Relaxed crystal structures

MnF2 (Pa-3), relaxed in r2SCAN+U+rVV10:
{"group": "Pa-3", "cell": {"a": 5.224}, "sites": [["Mn", "4a", 0, 0, 0], ["F", "8c", 0.3375, 0.3375, 0.3375]]}

Mn7OF12 (P-4), relaxed in r2SCAN+U+rVV10:
{"group": "P-4", "cell": {"a": 8.262, "c": 8.478}, "sites": [["Mn", "1a", 0, 0, 0], ["Mn", "2g", 0, 0.5, 0.3517], ["Mn", "4h", 0.1009, 0.1713, 0.6428], ["O", "1b", 0, 0, 0.5], ["F", "4h", 0.0381, 0.8309, 0.8356], ["F", "4h", 0.1192, 0.6847, 0.2585], ["F", "4h", 0.1234, 0.3649, 0.5067]]}

Mn2NF3 (F-43m), relaxed in r2SCAN+U+rVV10:
{"group": "F-43m", "cell": {"a": 8.909}, "sites": [["N", "4a", 0, 0, 0], ["N", "4c", 0.25, 0.25, 0.25], ["Mn", "16e", 0.1215, 0.1215, 0.1215], ["F", "24f", 0.2703, 0, 0]]}

MnPdF4 (R-3), relaxed in r2SCAN+U+rVV10:
{"group": "R-3", "cell": {"a": 7.448, "c": 18.207}, "sites": [["Pd", "3a", 0, 0, 0], ["Pd", "9d", 0.5, 0, 0.5], ["Mn", "3b", 0, 0, 0.5], ["Mn", "9e", 0.5, 0, 0], ["F", "6c", 0, 0, 0.1704], ["F", "6c", 0, 0, 0.3288], ["F", "18f", 0.0671, 0.6243, 0.1081], ["F", "18f", 0.0548, 0.6206, 0.6114]]}

Mn7OF18 (P-1), relaxed in r2SCAN+U+rVV10:
{"group": "P-1", "cell": {"a": 10.896, "b": 11.003, "c": 11.329, "alpha": 63.2, "beta": 62.69, "gamma": 62.18}, "sites": [["Mn", "1a", 0, 0, 0], ["Mn", "1b", 0, 0, 0.5], ["Mn", "1c", 0, 0.5, 0], ["Mn", "1e", 0.5, 0.5, 0], ["Mn", "1f", 0.5, 0, 0.5], ["Mn", "1h", 0.5, 0.5, 0.5], ["Mn", "2i", 0.028, 0.8476, 0.812], ["Mn", "2i", 0.304, 0.5308, 0.8038], ["Mn", "2i", 0.3155, 0.831, 0.532], ["Mn", "2i", 0.3557, 0.8025, 0.8119], ["O", "2i", 0.2481, 0.7512, 0.7433], ["F", "2i", 0.0019, 0.1721, 0.9803], ["F", "2i", 0.0024, 0.9518, 0.1747], ["F", "2i", 0.0459, 0.3217, 0.1246], ["F", "2i", 0.0997, 0.0678, 0.3175], ["F", "2i", 0.1125, 0.0236, 0.5603], ["F", "2i", 0.134, 0.5452, 0.0089], ["F", "2i", 0.137, 0.8238, 0.5025], ["F", "2i", 0.1494, 0.4311, 0.86], ["F", "2i", 0.1988, 0.9354, 0.9371], ["F", "2i", 0.3091, 0.54, 0.6023], ["F", "2i", 0.325, 0.6418, 0.019], ["F", "2i", 0.3451, 0.0133, 0.6579], ["F", "2i", 0.3894, 0.0111, 0.4124], ["F", "2i", 0.442, 0.4265, 0.9266], ["F", "2i", 0.4476, 0.3719, 0.1702], ["F", "2i", 0.4685, 0.6937, 0.4152], ["F", "2i", 0.4773, 0.1909, 0.4261], ["F", "2i", 0.4785, 0.489, 0.3566]]}

MnF (P-4m2), relaxed in r2SCAN+U+rVV10:
{"group": "P-4m2", "cell": {"a": 3.559, "c": 5.058}, "sites": [["Mn", "2g", 0, 0.5, 0.2296], ["F", "1a", 0, 0, 0], ["F", "1c", 0.5, 0.5, 0.5]]}

Mn3Fe4F18 (I-43m), relaxed in r2SCAN+U+rVV10:
{"group": "I-43m", "cell": {"a": 8.184}, "sites": [["Fe", "8c", 0.1705, 0.1705, 0.1705], ["Mn", "6b", 0, 0.5, 0.5], ["F", "12e", 0.2372, 0, 0], ["F", "24g", 0.3179, 0.3179, 0.0761]]}

Mn7SF12 (P1), relaxed in r2SCAN+U+rVV10:
{"group": "P1", "cell": {"a": 6.433, "b": 6.906, "c": 7.381, "alpha": 64.74, "beta": 68.6, "gamma": 86.64}, "sites": [["Mn", "1a", 0, 0, 0], ["Mn", "1a", 0.025, 0.53, 0.82], ["Mn", "1a", 0.0501, 0.3601, 0.4327], ["Mn", "1a", 0.4151, 0.2428, 0.0271], ["Mn", "1a", 0.5423, 0.223, 0.4495], ["Mn", "1a", 0.593, 0.7833, 0.9949], ["Mn", "1a", 0.6731, 0.6894, 0.5512], ["S", "1a", 0.9688, 0.2459, 0.1881], ["F", "1a", 0.0149, 0.6263, 0.5125], ["F", "1a", 0.1867, 0.226, 0.6706], ["F", "1a", 0.3052, 0.9452, 0.0309], ["F", "1a", 0.3576, 0.5226, 0.7605], ["F", "1a", 0.3909, 0.493, 0.2545], ["F", "1a", 0.4036, 0.0701, 0.3359], ["F", "1a", 0.5961, 0.9192, 0.6667], ["F", "1a", 0.6722, 0.5183, 0.8904], ["F", "1a", 0.6989, 0.3678, 0.5626], ["F", "1a", 0.7129, 0.1055, 0.9283], ["F", "1a", 0.7396, 0.7507, 0.2388], ["F", "1a", 0.9656, 0.8151, 0.8399]]}
